Relaxed structures from a DFT study of gaseous AcOH; name: acetic acid

They can include metastable forms and fragments. An ion may have rearranged or come apart. Learned potentials proposed many of the starting structures.

The cation of the molecule with SMILES CC(O)=O (2 C, 4 H and 2 O atoms, charge +1, doublet), relaxed in ωB97X-D3(BJ):
8
pbc="F F F"
C -0.967 -0.071 -0.148
C 0.516 -0.137 -0.026
O 1.16 0.776 0.601
O 1.087 -1.118 -0.561
H -1.196 0.869 -0.66
H -1.366 -0.052 0.872
H -1.363 -0.921 -0.704
H 2.13 0.654 0.625

The cation of the molecule with SMILES [CH2]C(=O)O (2 C, 3 H and 2 O atoms, charge +1, singlet), relaxed in ωB97X-D3(BJ):
7
pbc="F F F"
C -0.426 -0.169 -0.042
C 0.315 1.148 0.112
O 0.913 2.081 0.175
O 0.451 -1.085 -0.565
H -0.856 -0.385 0.945
H -1.235 0.058 -0.748
H 0.837 -1.647 0.121

The anion of the molecule with SMILES [CH2]C(=O)O (2 C, 3 H and 2 O atoms, charge -1, singlet), relaxed in ωB97X-D3(BJ):
7
pbc="F F F"
C -1.061 -0.147 -0.022
C 0.257 0.151 0.236
O 0.801 0.713 1.218
O 1.165 -0.245 -0.788
H -1.816 0.12 0.706
H -1.346 -0.644 -0.941
H 2.001 0.052 -0.41
